Relaxed structures: amorphous Ge25Sb18Se57

A learned potential made each cell by melting and quenching, and DFT then relaxed it at 0 K.

A cell of the glass, with its volume free (Ge25Sb18Se57), relaxed in r2SCAN+rVV10:
100
Lattice="14.2721 0 0 0 14.2721 0 0 0 14.2721" pbc="T T T"
Sb 3.008 5.926 0.104
Se 0.395 3.359 0.547
Se 0.775 14.143 0.649
Sb 6.416 0.295 0.665
Se 8.297 12.635 0.703
Se 4.009 11.668 0.95
Sb 13.364 5.498 1.299
Ge 1.721 12.07 1.274
Ge 1.169 8.652 1.455
Se 10.815 1.228 1.935
Se 9.541 7.412 2.031
Ge 4.138 9.267 2.016
Se 7.343 2.164 2.103
Se 3.601 1.891 2.244
Se 11.696 11.577 2.168
Ge 10.018 13.263 2.181
Se 6.632 9.553 2.434
Se 13.263 8.579 2.73
Se 5.263 5.612 2.761
Sb 14.025 0.851 2.87
Sb 9.05 5.056 3.3
Se 11.559 4.291 3.483
Se 1.154 11.472 3.499
Ge 5.439 2.914 3.591
Sb 6.36 11.826 3.58
Ge 13.332 12.605 3.679
Se 1.432 5.915 3.817
Ge 2.268 0.878 3.918
Ge 10.221 1.271 4.277
Se 9.159 13.433 4.41
Ge 0.057 7.757 4.653
Sb 4.006 5.569 4.937
Se 4.241 11.29 5.077
Ge 3.616 13.551 5.336
Se 8.866 2.827 5.404
Se 8.778 6.641 5.354
Se 10.083 9.878 5.429
Se 12.188 1.291 5.596
Se 5.608 0.625 5.707
Ge 0.044 4.602 5.67
Sb 7.508 10.157 5.711
Se 2.13 2.51 5.753
Ge 11.344 3.678 5.906
Se 4.845 7.871 5.852
Se 12.632 6.766 5.959
Se 13.157 11.955 5.992
Se 1.149 8.988 6.419
Ge 10.903 11.633 6.83
Ge 0.661 0.75 6.923
Se 5.5 4.257 7.517
Ge 9.266 13.509 7.463
Se 2.615 13.555 7.531
Sb 8.571 5.277 7.563
Se 1.394 5.39 7.648
Sb 4.397 1.753 7.752
Ge 14.054 7.419 8
Sb 3.394 7.907 8.013
Se 7.802 11.512 8.019
Ge 13.635 3.791 8.469
Ge 5.488 12.605 8.544
Sb 7.659 7.868 8.611
Se 11.208 2.278 8.806
Se 11.701 10.334 8.815
Se 6.67 0.814 8.902
Se 10.914 5.816 8.951
Se 3.951 10.243 8.964
Se 0.746 1.847 9.218
Sb 1.25 10.892 9.302
Ge 5.8 4.682 9.833
Sb 12.642 0.381 9.937
Se 9.894 13.657 9.95
Se 5.602 7.09 10.032
Se 7.9 3.765 10.376
Sb 9.836 7.85 10.608
Ge 10.609 11.503 10.556
Sb 11.048 3.871 10.897
Se 13.551 4.83 10.857
Se 0.94 8.87 10.861
Ge 5.935 0.414 11.128
Se 5.536 12.406 11.098
Se 1.453 12.567 11.186
Se 3.809 1.483 11.442
Se 8.746 10.364 11.561
Ge 4.446 3.768 11.659
Se 2.568 5.194 11.818
Se 12.393 1.512 12.274
Sb 0.491 2.89 12.25
Ge 2.405 10.369 12.345
Se 12.02 11.844 12.427
Se 8.417 6.733 12.554
Se 7.668 1.047 12.67
Ge 7.968 3.731 12.91
Se 11.8 8.342 13.359
Se 5.621 4.123 13.649
Sb 10.309 10.436 13.775
Se 0.559 6.986 13.87
Se 4.142 8.175 13.927
Se 11.346 4.71 14.054
Ge 10.197 6.779 14.159
Se 0.511 10.504 14.172

A cell of the glass, with its volume free (Ge25Sb18Se57), relaxed in r2SCAN+rVV10:
100
Lattice="14.3157 0 0 0 14.3157 0 0 0 14.3157" pbc="T T T"
Sb 6.532 5.095 0.08
Se 3.774 13.562 0.105
Se 0.935 6.104 0.388
Se 11.676 7.902 0.406
Se 1.503 10.211 0.37
Se 12.484 11.633 1.261
Sb 8.18 10.923 1.507
Se 6.81 3.006 1.627
Sb 0.71 3.829 1.703
Sb 3.608 3.489 1.806
Ge 0.358 11.226 2.408
Se 5.845 10.16 2.649
Se 11.14 2.564 2.813
Se 10.114 13.489 2.778
Se 5.469 6.272 3.028
Se 9.906 9.646 3.035
Se 14.047 0.174 3.134
Se 9.086 5.68 3.054
Sb 2.6 7.93 3.207
Ge 7.439 7.876 3.171
Se 12.397 6.187 3.385
Se 6.352 14.246 3.414
Sb 7.018 4.358 3.84
Se 0.354 9.08 3.87
Se 2.861 12.15 4.031
Se 1.946 5.564 4.207
Ge 10.363 11.64 4.254
Ge 12.662 1.706 4.353
Ge 10.827 4.535 4.441
Se 3.019 1.653 4.494
Ge 1.569 14.066 4.602
Sb 8.685 0.261 4.675
Ge 13.967 5.503 4.927
Ge 5.047 0.639 5.229
Se 12.511 11.273 5.246
Sb 6 10.408 5.259
Se 3.623 8.872 5.504
Se 7.486 8.394 5.628
Ge 1.674 10.557 5.639
Se 13.923 3.245 5.704
Se 8.676 12.2 5.863
Se 11.461 0.667 6.194
Ge 12.899 13.149 6.736
Se 6.12 2.154 6.787
Se 4.528 13.234 6.804
Se 0.834 13.95 6.833
Se 13.913 6.913 6.894
Ge 2.629 6.248 7.206
Se 9.978 5.284 7.276
Se 5.206 5.913 7.392
Se 2.2 3.802 7.779
Se 10.558 8.767 7.812
Ge 11.786 6.677 7.98
Ge 5.368 0.523 8.367
Sb 8.615 7.125 8.628
Ge 6.665 11.565 8.78
Se 2.903 11.246 8.989
Sb 4.923 7.941 9.136
Se 13.603 10.312 9.134
Se 10.477 12.278 9.221
Ge 12.868 12.647 9.163
Se 13.137 2.587 9.315
Ge 6.026 4.461 9.369
Ge 0.482 4.609 9.506
Se 2.433 7.377 9.516
Se 7.17 13.942 9.659
Se 3.55 1.081 9.76
Ge 3.626 3.574 9.762
Se 7.901 9.905 10.324
Ge 11.773 6.025 10.372
Ge 14.087 0.265 10.496
Ge 4.746 11.57 10.465
Se 9.738 2.476 10.578
Sb 10.606 10.021 10.551
Sb 1.336 10.111 10.729
Se 5.962 6.399 10.922
Ge 11.825 3.6 10.979
Se 9.633 6.853 11.044
Se 1.968 3.977 11.391
Se 13.565 7.104 11.53
Se 1.358 12.63 11.659
Sb 10.142 13.857 11.928
Se 4.631 9.672 11.991
Sb 5.195 13.821 11.986
Se 12.565 0.216 12.452
Se 6.567 3.258 12.466
Ge 6.884 10.156 12.554
Ge 8.85 2.758 12.794
Se 10.308 11.288 12.992
Se 7.115 12.416 13.182
Sb 12.708 10.048 13.62
Sb 12.231 3.601 13.659
Ge 13.077 6.216 13.719
Sb 3.269 1.877 13.757
Se 9.852 4.627 13.838
Se 9.286 0.841 14.105
Se 0.701 1.938 14.112
Se 3.973 5.157 14.107
Sb 1.234 12.782 14.249
Se 7.812 8.799 14.258

A cell of the glass, with its volume free (Ge25Sb18Se57), relaxed in r2SCAN+rVV10:
100
Lattice="14.346 0 0 0 14.346 0 0 0 14.346" pbc="T T T"
Sb 0.529 6.559 0.009
Ge 10.823 4.271 0.131
Ge 4.225 6.666 0.874
Se 7.763 10.802 0.937
Se 11.557 9.81 1.142
Se 2.72 13.324 1.347
Se 11.759 6.091 1.37
Se 9.079 3.396 1.483
Ge 7.219 8.513 1.599
Se 13.229 13.985 1.683
Ge 13.243 2.018 1.892
Se 1.175 2.724 2.109
Sb 0.219 10.688 2.279
Se 0.045 8.016 2.356
Ge 2.843 8.358 2.589
Se 6.435 5.35 2.989
Sb 8.687 6.657 3.022
Se 10.294 13.942 3.13
Se 5.476 9.119 3.209
Sb 8.034 0.715 3.7
Ge 9.881 2.813 3.736
Se 12.28 3.041 3.787
Sb 9.67 11.513 3.777
Se 7.11 12.228 3.904
Se 2.267 10.556 3.978
Se 4.163 2.427 4.105
Se 12.984 11.498 4.197
Ge 1.856 1.979 4.316
Ge 5.259 6.957 4.315
Se 2.926 6.618 4.381
Se 1.208 14.021 4.517
Se 8.53 8.264 5.129
Se 9.194 4.614 5.314
Sb 12.799 9.164 5.347
Se 0.789 3.397 5.853
Se 4.529 13.246 5.939
Sb 1.315 9.243 6.083
Ge 6.871 12.858 6.215
Se 8.004 0.649 6.293
Se 10.265 11.806 6.348
Se 12.77 5.996 6.356
Sb 4.901 3.163 6.473
Sb 6.667 7.12 6.582
Se 5.108 9.235 6.818
Ge 0.883 13.536 6.817
Se 12.849 14.089 6.967
Ge 10.726 5.022 7.149
Sb 8.124 10.657 7.174
Se 11.083 2.668 7.47
Se 1.433 11.378 7.588
Se 1.998 6.216 7.79
Sb 4.683 0.556 7.895
Sb 2.426 3.666 7.901
Ge 12.105 9.481 7.983
Ge 14.045 6.214 8.397
Se 2.075 0.451 8.454
Sb 13.447 2.45 8.584
Se 9.43 6.29 8.659
Se 7.637 2.684 8.988
Se 14.138 8.483 9.032
Ge 5.232 9.49 9.165
Ge 12.067 13.483 9.177
Se 5.171 5.475 9.431
Se 9.668 13.912 9.365
Ge 10.677 8.264 9.701
Ge 8.87 10.186 9.72
Se 4.805 11.752 9.684
Se 12.453 11.235 9.782
Se 13.109 4.733 9.991
Se 3.181 8.593 10.11
Ge 9.748 2.145 10.272
Se 7.077 8.627 10.319
Se 13.01 0.73 10.667
Ge 6.504 3.896 10.685
Se 4.65 2.283 11.015
Sb 1.15 12.335 10.971
Ge 8.732 12.344 11.119
Ge 3.302 10.742 11.311
Se 1.843 5.23 11.414
Sb 6.724 14.306 11.588
Sb 4.124 6.514 11.709
Se 3.015 13.974 11.863
Se 9.976 4.841 12.358
Se 8.583 1.516 12.518
Se 13.358 7.699 12.585
Sb 2.806 3.16 12.666
Se 10.407 12.307 12.878
Ge 7.665 3.916 13.019
Se 9.524 8.235 12.998
Se 14.266 11.969 13.21
Se 4.556 10.666 13.341
Se 2.532 8.011 13.725
Ge 4.059 12.946 13.775
Se 4.641 4.476 13.916
Se 12.601 2.746 14.049
Se 6.172 7.548 14.022
Ge 9.728 10.386 14.042
Ge 11.585 7.852 14.119
Se 6.101 14.078 14.102
Sb 0.736 14.221 14.217

A cell of the glass, with its volume free (Ge25Sb18Se57), relaxed in r2SCAN+rVV10:
100
Lattice="14.2825 0 0 0 14.2825 0 0 0 14.2825" pbc="T T T"
Se 10.234 6.421 0.144
Ge 1.345 13.562 0.144
Ge 3.04 8.422 0.245
Ge 8.76 3.476 0.616
Sb 12.049 4.55 0.581
Se 10.815 10.057 0.604
Sb 4.677 3.89 0.769
Se 9.161 13.553 0.808
Se 0.607 8.573 1.121
Se 6.863 10.323 1.139
Se 3.493 11.319 1.177
Ge 7.01 12.712 1.168
Se 6.713 2.06 1.406
Se 14.073 12.285 1.497
Sb 3.479 0.109 1.602
Se 2.262 2.603 1.565
Sb 8.177 5.991 1.709
Ge 8.957 9.133 1.972
Ge 1.376 10.639 2.079
Se 10.675 3.003 2.183
Se 4.315 7.818 2.339
Ge 5.12 10.723 3.108
Se 6.043 13.186 3.227
Se 11.305 13.418 3.525
Se 10.208 6.544 3.594
Se 4.893 4.615 3.828
Se 1.124 6.164 3.827
Se 12.408 9.482 3.829
Ge 1.922 2.125 3.933
Se 13.766 2.252 4.022
Se 2.423 14.043 3.979
Ge 2.712 7.916 4.075
Se 1.805 10.139 4.372
Se 8.838 10.435 4.359
Se 8.404 2.879 4.456
Ge 11.102 11.318 4.572
Ge 10.475 4.223 4.736
Sb 13.237 14.269 5.148
Se 6.896 7.51 5.227
Ge 9.182 8.106 5.186
Ge 6.483 3.765 5.398
Ge 3.215 3.764 5.471
Se 5.065 1.923 6.089
Se 8.259 13.763 6.057
Sb 14.232 6.177 6.162
Se 3.843 7.632 6.171
Sb 12.873 8.729 6.297
Se 5.078 11.363 6.379
Se 11.562 1.266 6.715
Se 11.559 11.611 6.902
Se 9.565 5.451 7.208
Sb 6.941 5.707 7.191
Ge 10.291 13.63 7.296
Ge 6.904 12.453 7.48
Sb 10.308 7.988 7.555
Se 1.265 10.09 7.701
Sb 1.922 7.533 7.867
Sb 0.822 2.155 8.387
Se 7.931 2.545 8.352
Se 2.32 4.278 8.35
Sb 3.598 12.082 8.449
Se 8.101 10.698 8.5
Ge 5.506 2.036 8.608
Sb 6.08 9.076 8.592
Sb 11.98 4.292 8.987
Se 13.074 6.726 9.136
Se 5.773 13.778 9.144
Se 13.663 13.57 9.524
Se 9.878 13.574 9.631
Ge 0.503 10.712 10.046
Se 2.491 0.987 10.059
Se 7.642 7.603 10.205
Se 12.28 10.131 10.166
Se 4.52 10.435 10.214
Se 4.363 5.965 10.322
Se 13.695 2.982 10.421
Ge 11.791 12.426 10.501
Sb 7.654 3.595 10.747
Sb 2.205 4.603 10.988
Ge 0.322 6.595 11.066
Sb 10.268 4.927 11.27
Ge 0.866 14.079 11.343
Se 1.401 8.723 11.431
Se 8.389 11.121 11.914
Se 8.149 1.374 12.005
Se 1.885 12.239 12.43
Ge 4.916 6.498 12.548
Sb 7.986 8.621 12.567
Se 11.439 3.144 12.714
Se 11.725 13.092 12.761
Se 4.293 2.377 12.87
Se 13.098 6.807 12.881
Se 5.351 8.804 12.911
Ge 13.709 9.247 13.118
Se 0.144 1.017 13.24
Ge 6.287 1.248 13.443
Se 6.773 5.311 13.438
Se 5.682 13.227 13.521
Ge 9.909 11.803 13.615
Se 2.912 5.906 13.744

A cell of the glass, with its volume free (Ge25Sb18Se57), relaxed in r2SCAN+rVV10:
100
Lattice="14.2777 0 0 0 14.2777 0 0 0 14.2777" pbc="T T T"
Se 5.137 9.49 0.096
Sb 13.722 1.997 0.245
Sb 5.213 3.377 0.487
Sb 3.314 13.164 0.54
Se 1.316 6.507 0.734
Se 9.948 13.786 0.723
Se 0.172 13.808 0.93
Se 5.967 13.173 1.031
Ge 3.308 1.538 1.114
Sb 2.123 8.998 1.165
Se 10.427 3.486 1.454
Ge 8.949 1.513 1.592
Se 8.828 10.037 1.586
Se 11.859 6.706 1.801
Ge 5.688 8.376 2.35
Se 0.099 9.924 2.568
Sb 12.826 3.182 2.784
Sb 9.07 12.436 2.77
Se 5.685 4.126 2.894
Se 2.923 12.378 3.029
Se 3.347 7.925 3.125
Ge 13.111 8.098 3.278
Se 11.642 11.671 3.341
Ge 5.288 12.819 3.296
Se 2.71 1.58 3.419
Se 8.816 6.526 3.53
Ge 9.116 8.889 3.648
Se 11.939 1.04 3.794
Sb 3.205 4.112 3.821
Se 8.433 1.186 3.876
Ge 5.683 10.439 3.892
Ge 11.386 9.438 4.334
Sb 5.865 0.793 4.733
Se 14.14 6.637 4.815
Se 7.906 10.458 5.072
Se 5.744 7.055 5.378
Se 14.256 13.17 5.514
Ge 12.094 12.278 5.713
Se 0.471 3.02 5.793
Ge 7.944 6.252 5.754
Se 4.252 10.332 5.865
Se 11.448 4.042 6.023
Ge 12.312 1.405 6.212
Se 4.264 3.741 6.202
Sb 0.78 8.574 6.346
Se 10.469 13.652 6.522
Se 2.932 0.111 6.628
Se 7.835 4.107 6.63
Se 12.035 10.008 6.559
Se 6.903 13.615 6.65
Ge 2.467 2.416 6.986
Se 9.348 7.633 7.098
Ge 13.569 4.742 7.255
Se 2.56 6.713 7.283
Ge 7.702 9.387 7.315
Ge 4.71 12.66 7.296
Sb 5.1 8.383 7.511
Sb 0.527 13.489 8.073
Sb 10.05 4.367 8.199
Se 1.703 11.146 8.28
Se 8.859 11.166 8.458
Se 9.652 1.78 8.558
Se 13.807 7.967 8.634
Se 5.801 1.748 9.07
Se 2.009 2.885 9.275
Sb 5.451 5.684 9.332
Se 12.648 12.253 9.321
Ge 1.681 7.288 9.431
Se 12.734 3.842 9.508
Ge 12.182 1.467 9.704
Se 4.893 12.105 9.767
Se 10.564 7.981 10.184
Sb 0.038 10.519 10.193
Ge 9.095 9.855 10.377
Se 3.091 8.957 10.451
Sb 4.265 3.247 10.556
Ge 2.248 13.984 10.619
Ge 5.751 14.118 10.55
Se 7.572 5.333 10.804
Sb 8.597 1.944 10.994
Se 6.912 9.191 11.025
Se 1.843 5.774 11.247
Ge 4.01 6.888 11.342
Se 7.971 13.74 11.286
Se 0.258 1.018 11.55
Se 1.55 11.944 12.069
Se 4.15 0.559 12.196
Se 10.959 1.664 12.155
Ge 7.425 7.222 12.28
Se 10.137 10.887 12.255
Ge 10.868 8.625 12.443
Sb 13.638 13.189 12.767
Se 12.927 4.68 12.996
Se 13.14 8.683 13.064
Ge 10.485 4.056 13.168
Se 9.369 7.249 13.723
Sb 5.216 6.97 13.8
Se 7.482 2.238 14.133
Se 1.811 3.051 14.274
Ge 13.376 6.622 14.257

A cell of the glass, with its volume free (Ge25Sb18Se57), relaxed in r2SCAN+rVV10:
100
Lattice="14.2569 0 0 0 14.2569 0 0 0 14.2569" pbc="T T T"
Se 13.012 1.923 0.056
Ge 13.609 5.514 0.128
Ge 11.048 0.507 0.313
Sb 5.03 11.431 0.3
Se 9.459 2.253 0.465
Ge 2.65 0.4 0.641
Se 9.251 9.416 0.673
Se 12.324 11.084 0.718
Se 1.542 6.655 0.76
Se 2.506 2.759 0.888
Sb 7.131 0.997 1.052
Sb 7.119 8.032 1.197
Se 5.443 5.146 1.343
Se 9.546 5.708 1.824
Sb 11.119 7.867 1.774
Se 0.793 13.821 1.873
Se 4.547 13.784 1.89
Sb 11.398 12.97 2.269
Se 5.77 10.053 2.489
Sb 8.658 12.045 2.459
Se 13.05 5.15 2.568
Sb 14.007 2.174 2.872
Ge 0.883 6.241 2.984
Ge 3.408 9.022 2.986
Se 8.022 0.214 3.334
Sb 4.763 4.055 3.615
Se 11.587 1.744 3.659
Sb 2.905 13.619 4.006
Ge 8.94 5.637 4.127
Se 2.182 4.634 4.183
Se 7.759 3.517 4.256
Se 7.509 7.576 4.256
Se 2.669 11.055 4.348
Se 0.441 7.971 4.52
Se 10.477 9.304 4.847
Ge 5.581 6.315 4.972
Se 13.567 11.959 4.966
Se 4.111 8.153 5.313
Se 9.934 13.021 5.43
Se 5.31 13.885 5.394
Ge 5.26 11.296 5.626
Se 0.439 1.897 5.669
Se 10.744 5.618 5.671
Ge 11.418 11.247 5.739
Sb 12.053 0.579 5.974
Ge 1.875 6.71 6.25
Ge 1.371 14.091 6.465
Ge 11.591 8.015 6.709
Se 4.436 2.843 6.773
Sb 7.02 3.275 6.866
Se 10.399 2.331 7.093
Se 6.555 5.808 7.127
Se 14.188 4.845 7.447
Sb 0.207 11.316 7.425
Se 7.491 11.336 7.463
Ge 8.03 13.793 7.49
Sb 3.992 0.322 7.577
Se 3.775 11.443 7.65
Ge 9.459 5.376 8.03
Se 11.954 10.613 7.984
Se 9.448 7.929 8.147
Se 1.294 8.408 8.248
Se 0.078 13.735 8.463
Se 3.526 5.602 8.709
Ge 13.48 6.857 8.841
Ge 5.693 11.019 8.977
Ge 1.5 4.434 9.189
Se 9.772 13.361 9.219
Ge 10.438 1.339 9.255
Sb 6.155 0.371 9.537
Se 5.496 8.697 9.511
Se 11.306 5.382 9.833
Se 2.246 2.347 10.053
Se 12.544 1.825 10.241
Ge 2.535 7.409 10.182
Sb 4.644 3.471 10.527
Se 1.929 10.917 10.478
Se 8.997 2.573 10.702
Sb 10.147 7.963 10.746
Se 5.623 12.476 10.834
Se 0.452 5.772 10.864
Se 8.678 10.221 11.187
Ge 11.169 3.473 11.342
Se 12.425 10.368 11.261
Se 8.029 6.54 11.438
Ge 6.973 8.666 11.398
Sb 0.488 9.209 11.868
Se 3.845 5.271 12.288
Se 14.064 13.6 12.361
Ge 1.64 12.165 12.474
Se 10.527 13.641 12.523
Se 5.528 2.111 12.718
Se 3.303 13.845 12.74
Ge 12.307 12.106 12.848
Se 5.552 8.878 13.31
Se 12.191 7.435 13.715
Ge 11.577 3.915 13.888
Ge 4.383 3.734 13.983
Se 1.447 10.352 14.001
Sb 7.664 12.657 14.026
